Relaxed structures from a DFT study of these cases:
- an O vacancy with added N near the interface of amorphous Al2O3 on amorphous InGaZnO4
- an O vacancy near the interface of amorphous Al2O3 on amorphous InGaZnO4

They can include metastable forms and reference structures, such as a clean host or a free molecule. Learned potentials proposed many of the starting structures, and made any amorphous part.

A periodic cell (Al52Ga20In20NO157Zn20, charge -1), relaxed in HSE06:
270
Lattice="11 0 0 0 11 0 0 0 25.6374" pbc="T T T"
O 7.615 9.469 0.242
O 0.307 9.912 0.225
Ga 8.325 3.746 0.285
In 2.615 3.947 0.466
Zn 6.892 0.228 0.607
O 5.738 7.17 0.62
Zn 3.655 0.527 0.703
O 9.01 5.325 1.035
Ga 5.715 5.292 1.078
In 10.987 6.13 1.139
In 3.619 7.516 1.065
O 1.429 7.699 1.104
In 9.447 9.085 1.087
O 5.903 3.237 1.17
O 3.861 5.396 1.281
O 3.378 9.743 1.544
O 3.097 2.222 1.604
O 9.087 2.68 1.595
Zn 10.992 2.874 1.61
O 0.423 0.955 1.72
Zn 1.509 9.634 1.817
O 5.615 0.322 2.118
O 0.922 4.457 2.164
Ga 5.828 2.076 2.547
O 9.697 7.5 2.518
O 8.87 10.5 2.593
O 6.413 5.564 2.867
Zn 8.463 5.758 2.887
Ga 10.438 0.291 3.111
O 4.388 7.703 3.072
Ga 2.895 1.996 3.396
In 4.39 9.887 3.395
Zn 8.834 2.803 3.51
O 0.462 9.696 3.477
O 1.138 6.698 3.671
O 7.171 1.907 3.792
O 4.64 2.645 3.867
Ga 1.372 4.842 3.933
Ga 10.807 7.936 3.938
O 2.959 0.301 4.038
Zn 5.04 4.665 4.011
O 9.232 4.522 4.23
Zn 2.959 7.091 4.247
O 1.688 2.959 4.335
In 6.096 7.36 4.306
O 6.183 9.431 4.301
O 10.096 1.478 4.442
In 7.614 10.907 4.386
O 3.228 5.149 4.536
Zn 1.693 10.134 4.982
O 7.94 6.94 5.081
O 3.064 8.803 5.111
Ga 5.677 2.328 5.524
O 6.176 4.124 5.541
Zn 0.062 2.819 5.601
O 10.692 8.053 5.724
O 0.797 4.817 5.795
O 8.91 10.14 5.812
In 8.235 5.007 5.947
O 6.599 0.857 6.046
O 5.1 6.782 6.099
In 2.731 3.925 6.271
O 4.065 2.223 6.514
Zn 0.304 6.448 6.672
In 8.751 8.213 6.693
O 0.964 10.643 6.713
In 3.919 8.242 6.923
In 9.923 0.439 7.05
Zn 2.706 0.829 7.084
O 1.416 2.474 7.126
O 9.666 2.542 7.079
O 4.173 10.327 7.348
Zn 5.578 5.3 7.387
O 9.444 6.221 7.355
O 1.797 7.542 7.57
O 7.424 4.449 7.782
O 7.011 8.77 7.816
Ga 0.872 9.14 7.821
In 6.334 10.804 7.802
O 3.885 4.419 7.923
O 10.151 8.87 8.435
O 8.327 0.386 8.46
In 7.99 2.569 8.525
Ga 4.272 2.674 8.506
O 5.97 1.938 8.609
In 0.207 3.034 8.741
O 3.213 1.15 9.044
Zn 8.579 5.497 9.002
O 4.168 8.235 9.004
O 10.858 0.956 9.159
Ga 3.81 10.121 9.242
O 5.822 5.947 9.303
O 1.913 9.693 9.308
O 9.447 3.802 9.625
Zn 2.25 7.495 9.562
In 6.267 7.975 9.576
O 5.548 10.477 9.869
Zn 1.543 0.5 9.968
O 1.542 3.917 10.031
Ga 9.941 7.921 10.052
O 8.316 7.006 10.2
In 9.294 0.233 10.397
O 4.39 3.353 10.381
O 0.452 6.96 10.425
Zn 5.919 1.448 10.548
Ga 4.633 5.206 10.456
O 7.864 1.797 10.647
O 3.144 6.347 10.825
Ga 2.715 3.017 11.185
O 9.677 9.362 11.221
O 2.035 1.378 11.588
O 5.866 8.277 11.618
In 9.132 3.076 11.682
In 1.123 5.378 11.685
O 3.35 9.312 11.662
Ga 4.214 7.451 12.001
Zn 5.204 10.127 12.048
O 5.31 5.806 12.137
Zn 7.37 6.378 12.063
O 10.113 1.086 12.155
O 5.241 1.062 12.27
O 10.916 3.73 12.33
O 8.005 4.59 12.495
O 2.729 4.195 12.577
Ga 0.784 1.238 12.917
Ga 9.7 8.937 13.023
Ga 2.145 9.104 13.043
O 8.186 7.836 13.218
O 0.431 8.278 13.409
Zn 4.316 4.696 13.514
O 3.145 7.553 13.51
Ga 5.947 1.821 13.737
O 0.432 5.665 13.734
O 1.494 10.699 13.777
O 7.785 2.056 13.921
O 5.985 10.014 14.025
O 5.834 3.63 14.058
Al 7.665 4.022 14.137
Al 10.996 3.99 14.122
O 0.764 2.352 14.34
Ga 6.85 8.416 14.336
O 9.503 10.096 14.407
Al 0.449 7.056 14.754
O 9.37 3.752 14.883
O 7.373 5.568 15.067
O 5.477 7.452 15.052
In 9.105 1.067 15.159
O 3.339 9.522 15.17
O 5.008 1.288 15.277
O 4.006 5.633 15.334
Al 3.618 7.5 15.29
Al 4.844 10.515 15.268
Al 1.833 10.461 15.525
O 1.897 6.846 15.713
O 10.005 7.419 15.744
O 2.998 3.364 15.806
Al 5.736 5.801 15.903
O 0.639 4.238 16.002
Al 2.386 5.054 16.043
O 7.844 8.35 16.032
Al 9.647 9.305 16.038
Al 1.368 2.477 16.081
Al 8.428 6.542 16.192
O 2.209 0.941 16.302
O 0.449 9.694 16.337
Al 4.55 2.73 16.364
O 10.549 1.891 16.585
Al 9.834 3.591 16.688
O 5.692 4.091 16.77
O 5.431 9.897 16.801
N 8.462 10.757 16.752
Al 7.128 9.581 17.142
O 8.051 2.725 17.193
O 8.963 5.109 17.185
O 3.881 7.631 17.253
O 6.813 6.279 17.369
Al 7.269 4.317 17.596
O 2.454 5.217 17.814
O 2.763 10.136 17.808
Al 8.055 1.122 17.941
O 4.308 1.886 17.898
Al 4.209 9.221 17.878
O 1.576 2.584 18.065
Al 0.981 9.602 18.071
Al 2.646 1.008 18.155
Al 2.684 6.87 18.315
O 10.368 3.549 18.516
O 1.346 7.954 18.548
O 6.552 0.493 18.68
Al 10.944 1.834 18.706
Al 1.159 4.309 18.68
O 6.952 8.73 18.68
O 10.219 9.156 18.668
O 0.886 0.225 18.849
O 0.134 5.761 18.97
Al 7.218 6.96 18.99
O 9.378 1.011 19.079
Al 9.441 5.053 19.209
O 8.939 6.853 19.24
O 7.54 4.607 19.334
Al 10.695 7.469 19.286
Al 5.135 1.498 19.45
O 4.641 9.303 19.648
Al 9.54 10.384 19.744
O 3.38 0.87 19.898
O 3.487 6.751 19.907
Al 6.434 10.005 19.921
O 6.026 6.442 20.215
O 1.948 4.25 20.343
O 5.989 2.795 20.434
O 0.563 1.938 20.483
O 8.053 10.242 20.607
Al 1.034 0.215 20.75
Al 6.247 4.646 20.703
Al 4.89 7.751 20.74
O 5.595 0.361 20.902
O 9.784 4.738 20.95
O 2.098 9.75 20.856
Al 3.779 10.445 20.947
Al 2.994 5.501 21.035
O 0.096 7.502 21.023
O 10.512 10.397 21.157
Al 1.392 3.026 21.501
O 6.276 8.78 21.466
O 4.439 4.625 21.599
Al 6.632 1.69 21.799
Al 0.077 5.796 21.792
Al 1.671 8.18 21.769
O 3.667 8.251 21.992
O 1.855 6.306 22.115
O 8.293 2.357 22.238
Al 7.656 9.622 22.196
O 7.222 4.888 22.264
Al 8.892 4.2 22.378
O 2.773 2.481 22.518
O 1.08 0.481 22.57
O 0.499 4.004 22.626
O 3.899 10.922 22.747
Al 4.218 3.424 22.89
Al 10.673 10.26 22.918
O 7.032 0.117 23.023
O 9.115 9.084 23.038
O 5.671 2.45 23.102
O 9.838 5.943 23.105
Al 2.543 0.88 23.335
O 0.812 8.857 23.288
O 5.083 6.466 23.556
Al 4.191 7.923 23.624
Al 6.622 5.766 23.69
Al 5.386 10.834 23.701
Al 9.332 7.461 23.779
Al 8.735 1.726 23.852
O 10.037 0.546 24.182
O 9.348 3.543 24.176
O 7.625 7.168 24.183
O 5.415 9.134 24.24
Al 0.131 3.941 24.311
O 4.118 3.528 24.659
O 2.875 8.035 24.751
O 2.213 0.549 24.992
Al 5.76 2.679 24.992
Al 1.088 8.389 25.016
O 5.215 0.852 25.137
O 6.724 4.606 25.069
O 7.536 1.962 25.158
O 1.039 5.133 25.207
O 10.303 7.668 25.245
Al 6.604 8.217 25.194
O 0.607 2.576 25.32
Al 0.498 0.748 25.498

A periodic cell (Al52Ga20In20NO157Zn20, charge +4, net moment 1 μB), relaxed in HSE06:
270
Lattice="11 0 0 0 11 0 0 0 25.6374" pbc="T T T"
Ga 8.29 3.734 0.086
O 7.609 9.45 0.208
O 0.285 9.896 0.23
In 2.653 3.982 0.49
O 5.73 7.203 0.627
Zn 6.831 0.104 0.748
Zn 3.522 0.557 0.678
In 9.437 9.076 1.039
O 9.047 5.203 1.145
Ga 5.726 5.324 1.077
In 3.634 7.548 1.071
O 1.452 7.72 1.126
O 5.841 3.224 1.165
In 0.056 6.141 1.194
O 3.88 5.416 1.319
O 3.028 2.219 1.648
Zn 0.13 2.894 1.582
O 9.165 3.047 1.609
O 3.357 9.835 1.618
O 0.278 0.973 1.68
Zn 1.481 9.642 1.813
O 0.977 4.487 2.214
O 5.786 0.296 2.394
O 9.68 7.507 2.502
O 8.777 10.574 2.458
Ga 5.848 2.134 2.576
O 6.415 5.586 2.861
Zn 8.446 5.859 2.995
Ga 10.347 0.277 3.08
O 4.325 7.723 3.094
Ga 2.878 2.042 3.454
O 0.407 9.732 3.467
In 4.271 9.905 3.506
Zn 8.905 2.906 3.563
O 7.252 2.05 3.747
O 1.068 6.718 3.712
O 4.637 2.693 3.892
Ga 10.754 7.984 3.945
Zn 5.004 4.717 3.958
Ga 1.396 4.882 3.994
In 7.36 10.925 4.125
O 2.93 0.388 4.196
Zn 2.879 7.146 4.238
O 9.345 4.596 4.282
In 6.015 7.366 4.325
O 1.69 3.03 4.395
O 10.149 1.488 4.453
O 6.005 9.42 4.502
O 3.245 5.221 4.624
O 7.917 6.952 4.973
Zn 1.601 10.197 5.006
O 2.963 8.843 5.136
Ga 5.666 2.455 5.533
O 6.168 4.239 5.532
O 8.758 10.103 5.462
Zn 0.17 2.979 5.662
O 10.658 8.169 5.741
O 6.558 0.945 5.926
O 0.885 4.92 5.914
In 8.226 5.057 5.923
O 5.113 6.844 6.196
In 9.779 0.573 6.426
In 2.809 4.1 6.435
In 8.67 8.287 6.556
O 4.138 2.401 6.663
Zn 0.281 6.557 6.678
O 0.826 10.773 6.708
In 3.855 8.286 6.926
O 9.753 2.624 7.019
Zn 2.744 0.923 7.093
O 1.534 2.564 7.205
O 9.389 6.341 7.297
O 4.175 10.376 7.345
Zn 5.652 5.379 7.399
O 1.73 7.672 7.586
In 6.312 10.829 7.619
O 7.416 4.485 7.777
O 7.056 8.861 7.796
Ga 0.783 9.273 7.814
O 8.383 0.472 8.059
O 4.002 4.55 8.171
In 8.053 2.586 8.411
O 10.082 9.048 8.539
Ga 4.356 2.651 8.629
O 6.059 1.882 8.686
In 0.233 3.038 8.748
Zn 8.613 5.584 8.918
O 4.202 8.254 9.013
O 3.293 1.096 9.108
Ga 3.854 10.142 9.249
O 1.915 9.725 9.294
O 9.433 3.877 9.541
O 5.926 6.029 9.521
O 10.907 1.168 9.575
Zn 2.163 7.627 9.573
In 6.297 8.132 9.59
In 9.329 10.924 9.816
O 5.67 10.326 9.913
Zn 1.602 0.495 10.024
O 1.565 3.89 10.084
Ga 9.916 7.921 10.092
Ga 4.386 5.208 10.165
O 8.266 7.069 10.157
O 4.344 3.349 10.431
O 0.389 6.917 10.358
Zn 6.184 1.287 10.561
O 8.144 1.558 10.554
O 3.042 6.399 10.779
O 9.719 9.431 11.161
Ga 2.718 2.978 11.277
Zn 7.001 5.901 11.423
In 9.121 3.096 11.497
In 1.096 5.34 11.584
O 3.451 9.271 11.594
O 2.089 1.311 11.688
O 5.132 5.686 12.022
Ga 4.248 7.368 11.976
O 6.018 8.188 11.963
Zn 5.117 10.225 12.089
O 5.332 1.151 12.227
O 10.855 3.549 12.356
O 7.997 4.578 12.354
O 2.626 4.147 12.678
Ga 9.971 9.395 12.993
Ga 2.345 9.121 13.074
O 10.36 0.23 13.231
Ga 1.097 1.026 13.15
O 0.585 8.459 13.409
Zn 4.316 4.593 13.467
O 0.426 5.714 13.559
O 3.364 7.637 13.562
Ga 6.792 8.468 13.738
O 8.585 8.492 13.701
Ga 6.054 1.793 13.752
O 7.913 2.107 13.767
O 6.006 10.123 13.944
O 5.907 3.627 14.038
Al 7.713 4.038 14.025
O 2.009 10.679 13.974
Al 0.118 4.041 14.089
O 0.774 2.315 14.379
Al 0.644 7.081 14.598
In 9.649 1.508 14.74
O 9.451 3.766 14.873
O 7.498 5.583 14.99
O 4.191 5.721 15.283
O 5.85 7.638 15.258
O 5.187 1.267 15.354
Al 3.768 7.552 15.36
O 3.612 9.447 15.368
Al 5.097 10.475 15.387
O 2.052 6.846 15.611
O 10.319 7.226 15.738
O 3.116 3.402 15.778
Al 5.874 5.708 15.835
Al 2.134 10.384 15.759
O 0.768 4.292 15.891
O 9.17 10.522 15.926
Al 2.515 5.098 16.023
Al 8.712 6.467 16.005
Al 1.464 2.547 16.114
O 2.266 0.998 16.348
Al 4.631 2.709 16.38
O 0.643 9.571 16.368
N 8.12 10.95 16.444
O 8.295 8.143 16.526
O 10.592 1.952 16.591
Al 9.978 8.811 16.583
Al 9.802 3.595 16.75
O 5.783 4.066 16.72
O 5.641 9.747 16.894
Al 6.602 8.207 16.979
O 8.063 2.762 17.238
O 8.927 5.127 17.171
O 3.986 7.637 17.323
O 6.642 6.342 17.401
Al 7.278 4.336 17.628
O 2.837 10.174 17.748
O 2.515 5.237 17.8
O 4.33 1.939 17.936
Al 4.282 9.26 17.926
Al 7.898 1.203 17.975
O 1.59 2.626 18.065
Al 1.143 9.592 18.129
Al 2.685 1.081 18.188
Al 2.784 6.856 18.383
O 10.213 9.082 18.45
O 10.338 3.53 18.526
O 1.413 7.936 18.591
O 6.5 0.527 18.717
Al 10.938 1.814 18.659
Al 1.227 4.322 18.695
O 0.914 0.216 18.816
O 9.372 0.828 18.819
O 6.771 8.468 18.765
O 0.157 5.726 18.913
Al 7.249 6.759 19.171
O 7.516 4.726 19.34
Al 9.488 5.036 19.282
O 8.996 6.827 19.345
Al 10.755 7.393 19.314
Al 5.12 1.498 19.502
O 4.604 9.333 19.689
Al 9.523 10.284 19.658
O 3.394 0.865 19.913
Al 6.417 9.939 19.86
O 3.524 6.716 19.977
O 0.514 1.922 20.444
O 5.999 2.814 20.437
O 1.955 4.246 20.361
O 6.008 6.379 20.388
O 8.049 10.151 20.522
Al 1.012 0.202 20.727
Al 6.181 4.624 20.814
Al 4.908 7.747 20.792
O 2.083 9.748 20.818
O 5.632 0.353 20.949
O 9.811 4.677 20.987
O 0.158 7.468 21.014
Al 3.773 10.422 20.995
Al 3.01 5.472 21.113
O 10.509 10.315 21.052
Al 1.349 3.006 21.492
O 6.257 8.79 21.491
O 4.427 4.551 21.679
Al 6.609 1.708 21.772
Al 1.702 8.168 21.783
Al 0.114 5.772 21.856
O 3.655 8.31 21.999
O 8.264 2.305 22.246
O 1.888 6.305 22.173
Al 7.663 9.588 22.157
O 7.213 4.821 22.316
Al 8.891 4.145 22.416
O 1.017 0.448 22.53
O 2.723 2.427 22.504
O 0.537 4.014 22.646
O 3.885 10.93 22.781
Al 4.174 3.322 22.924
Al 10.652 10.199 22.859
O 9.123 9.049 22.983
O 7.143 0.111 23.094
O 5.615 2.297 23.141
O 9.86 5.971 23.094
Al 2.476 0.838 23.32
O 0.809 8.838 23.28
O 5.09 6.521 23.542
Al 4.188 7.975 23.632
Al 6.61 5.781 23.685
Al 5.395 10.887 23.723
Al 8.499 1.381 23.771
Al 9.341 7.454 23.778
O 9.971 0.448 24.141
O 9.34 3.652 24.158
O 7.637 7.157 24.191
O 5.424 9.175 24.225
Al 0.117 3.936 24.321
O 4.103 3.459 24.682
O 2.883 8.082 24.774
O 2.131 0.523 24.971
Al 1.089 8.392 25.016
Al 5.716 2.607 25.053
O 6.705 4.652 25.098
O 7.538 1.969 25.176
Al 6.589 8.214 25.158
O 5.225 0.792 25.262
O 0.536 2.539 25.291
O 1.042 5.101 25.255
O 10.306 7.63 25.265
Al 0.401 0.727 25.453

A periodic cell (Al52Ga20In20O158Zn20), relaxed in r2SCAN:
270
Lattice="11 0 0 0 11 0 0 0 25.6374" pbc="T T T"
Ga 8.342 3.756 0.338
O 7.643 9.499 0.263
O 0.344 9.943 0.269
In 2.621 3.967 0.501
Zn 6.977 0.268 0.683
Zn 3.63 0.546 0.715
O 5.772 7.186 0.672
Ga 5.747 5.305 1.111
O 9.025 5.332 1.103
In 3.643 7.522 1.096
In 9.478 9.111 1.111
O 5.932 3.249 1.206
In 0.005 6.161 1.186
O 1.456 7.733 1.151
O 3.892 5.398 1.336
O 3.146 2.225 1.634
O 9.113 2.665 1.642
O 3.416 9.794 1.585
Zn 0.012 2.908 1.665
O 0.458 0.991 1.783
Zn 1.542 9.651 1.865
O 0.972 4.478 2.182
O 5.822 0.296 2.302
Ga 5.865 2.105 2.59
O 9.701 7.532 2.567
O 8.877 10.574 2.57
O 6.453 5.556 2.902
Zn 8.505 5.788 2.967
O 4.39 7.703 3.104
Ga 10.453 0.311 3.156
Ga 2.907 2.018 3.424
O 0.47 9.713 3.512
In 4.397 9.886 3.463
Zn 8.888 2.835 3.551
O 1.126 6.715 3.707
O 7.203 2.025 3.864
O 4.652 2.674 3.896
Zn 5.05 4.683 4.017
Ga 1.39 4.864 3.963
Ga 10.804 7.966 3.999
O 2.984 0.336 4.102
O 1.688 2.984 4.349
O 9.354 4.528 4.277
Zn 2.949 7.116 4.268
In 6.115 7.323 4.33
In 7.532 10.915 4.285
O 6.15 9.392 4.439
O 10.125 1.445 4.559
O 3.25 5.178 4.562
Zn 1.704 10.176 5.008
O 7.99 6.9 5.08
O 3.054 8.822 5.136
Ga 5.732 2.366 5.528
Zn 0.102 2.902 5.618
O 6.202 4.172 5.571
O 8.863 10.095 5.699
O 10.727 8.086 5.799
O 0.844 4.85 5.851
O 6.616 0.861 6.023
In 8.288 4.964 5.993
O 5.123 6.781 6.143
In 2.786 3.978 6.323
O 4.113 2.256 6.548
Zn 0.315 6.456 6.728
In 8.741 8.218 6.702
O 0.935 10.685 6.71
In 9.882 0.513 6.801
In 3.93 8.242 6.948
Zn 2.723 0.854 7.084
O 1.466 2.487 7.135
O 9.682 2.636 7.058
Zn 5.632 5.335 7.413
O 9.454 6.217 7.409
O 4.184 10.339 7.36
O 1.811 7.556 7.584
O 7.422 4.435 7.839
Ga 0.835 9.154 7.786
In 6.36 10.795 7.768
O 7.024 8.77 7.86
O 3.95 4.453 7.997
O 8.392 0.388 8.355
In 8.033 2.549 8.534
Ga 4.333 2.669 8.504
O 10.136 8.863 8.469
O 6.01 1.874 8.618
In 0.231 3.047 8.74
Zn 8.568 5.487 9.044
O 3.263 1.144 9.079
O 4.181 8.24 9.061
O 10.89 1 9.181
Ga 3.809 10.133 9.247
O 5.879 6.014 9.34
O 1.9 9.695 9.277
Zn 2.244 7.518 9.565
O 9.472 3.802 9.672
In 6.279 8.053 9.667
Zn 1.553 0.501 9.95
O 5.581 10.406 9.927
O 1.653 3.831 10.029
Ga 9.969 7.875 10.057
In 9.347 0.158 10.308
O 8.309 7.001 10.256
O 4.501 3.338 10.379
Ga 4.666 5.2 10.418
O 0.469 6.889 10.394
Zn 5.961 1.449 10.557
O 7.902 1.707 10.632
O 3.148 6.315 10.81
Ga 2.849 2.915 11.192
O 9.679 9.322 11.218
O 2.106 1.298 11.602
In 1.182 5.253 11.601
O 3.298 9.302 11.59
In 9.166 2.954 11.706
O 5.819 8.37 11.867
Zn 7.501 6.259 12.021
Ga 4.166 7.414 11.998
Zn 4.997 10.274 12.025
O 5.355 5.831 12.12
O 10.108 0.942 12.211
O 5.154 1.187 12.25
O 10.997 3.549 12.325
O 8.078 4.519 12.499
O 2.816 4.115 12.572
Ga 0.805 1.231 12.883
Ga 9.68 8.953 13.024
Ga 2.092 9.109 12.972
O 8.192 7.815 13.207
O 0.42 8.246 13.331
Zn 4.381 4.664 13.501
O 3.125 7.595 13.505
O 0.537 5.558 13.617
Ga 6.537 8.406 13.726
Ga 5.973 1.791 13.751
O 1.512 10.671 13.785
O 7.824 2.006 13.898
O 5.96 10.142 13.952
O 5.891 3.613 14.061
Al 0.04 3.924 14.113
Al 7.699 4.003 14.153
O 0.726 2.249 14.385
O 9.548 10.034 14.513
Al 0.564 6.957 14.597
O 9.398 3.724 14.877
O 5.544 7.546 15.006
In 9.262 1.071 15.065
O 7.404 5.577 15.051
O 3.402 9.522 15.214
O 5.044 1.303 15.317
O 4.066 5.672 15.298
Al 3.648 7.541 15.289
Al 4.898 10.528 15.301
Al 1.889 10.444 15.526
O 10.115 7.234 15.554
O 1.936 6.832 15.665
O 3.031 3.367 15.791
Al 5.78 5.854 15.884
O 0.668 4.221 15.961
Al 2.435 5.059 16.03
Al 9.87 8.994 15.95
Al 1.401 2.472 16.099
Al 8.48 6.553 16.161
O 2.223 0.928 16.319
O 8.212 8.374 16.343
O 0.518 9.627 16.35
Al 4.581 2.752 16.391
O 10.532 1.869 16.611
Al 9.822 3.6 16.7
O 8.178 10.993 16.684
O 5.697 4.135 16.774
O 5.509 9.875 16.808
Al 7.21 9.568 17.132
O 8.045 2.797 17.186
O 8.982 5.143 17.184
O 3.914 7.635 17.25
O 6.821 6.33 17.364
Al 7.268 4.383 17.608
O 2.472 5.226 17.804
O 2.812 10.141 17.84
O 4.308 1.92 17.931
Al 4.265 9.226 17.893
Al 7.966 1.228 17.956
O 1.579 2.595 18.054
Al 1.032 9.605 18.109
Al 2.662 1.015 18.179
Al 2.725 6.872 18.334
O 10.366 3.551 18.516
O 1.371 7.948 18.559
O 6.53 0.556 18.735
Al 10.937 1.832 18.698
Al 1.177 4.32 18.692
O 7.011 8.81 18.72
O 10.236 9.175 18.663
O 0.911 0.24 18.845
O 9.363 0.959 18.984
O 0.146 5.766 18.972
Al 7.249 7.028 18.989
Al 9.451 5.062 19.236
O 7.562 4.609 19.347
O 8.959 6.868 19.279
Al 10.713 7.475 19.307
Al 5.117 1.54 19.506
O 4.671 9.315 19.669
Al 9.534 10.381 19.768
O 3.366 0.892 19.94
O 3.512 6.758 19.929
Al 6.443 10.052 19.961
O 6.058 6.474 20.21
O 1.964 4.256 20.354
O 0.545 1.957 20.478
O 5.999 2.819 20.48
Al 6.27 4.675 20.722
O 8.058 10.316 20.664
Al 1.057 0.238 20.754
Al 4.918 7.767 20.767
O 5.579 0.38 20.95
O 2.112 9.761 20.866
O 9.807 4.747 20.973
O 0.118 7.517 21.042
Al 3.797 10.457 20.995
Al 3.012 5.509 21.059
O 10.534 10.413 21.16
Al 1.391 3.032 21.515
O 6.303 8.795 21.497
O 4.465 4.65 21.625
Al 6.641 1.699 21.847
Al 0.096 5.811 21.826
Al 1.692 8.198 21.795
O 3.692 8.28 22.016
O 1.878 6.32 22.143
Al 7.667 9.647 22.244
O 8.31 2.37 22.271
O 7.242 4.912 22.287
Al 8.909 4.214 22.407
O 2.791 2.507 22.528
O 1.097 0.518 22.57
O 0.515 4.014 22.656
O 3.912 10.937 22.806
Al 4.234 3.45 22.924
Al 10.695 10.287 22.933
O 7.033 0.137 23.076
O 9.856 5.962 23.135
O 9.141 9.11 23.065
O 5.681 2.459 23.152
O 0.839 8.889 23.312
Al 2.554 0.914 23.355
O 5.094 6.473 23.592
Al 6.642 5.784 23.721
Al 4.211 7.938 23.653
Al 9.349 7.483 23.81
Al 5.396 10.851 23.781
Al 8.76 1.748 23.892
O 10.068 0.57 24.217
O 9.366 3.564 24.215
O 7.643 7.188 24.219
Al 0.147 3.976 24.347
O 5.43 9.143 24.286
O 4.127 3.54 24.697
O 2.894 8.057 24.781
O 2.213 0.582 25.01
Al 5.773 2.692 25.038
Al 1.113 8.416 25.046
O 6.745 4.619 25.1
O 5.242 0.859 25.237
O 7.561 1.976 25.203
O 1.054 5.186 25.227
Al 6.629 8.239 25.241
O 10.33 7.691 25.276
O 0.629 2.616 25.373
Al 0.509 0.78 25.546
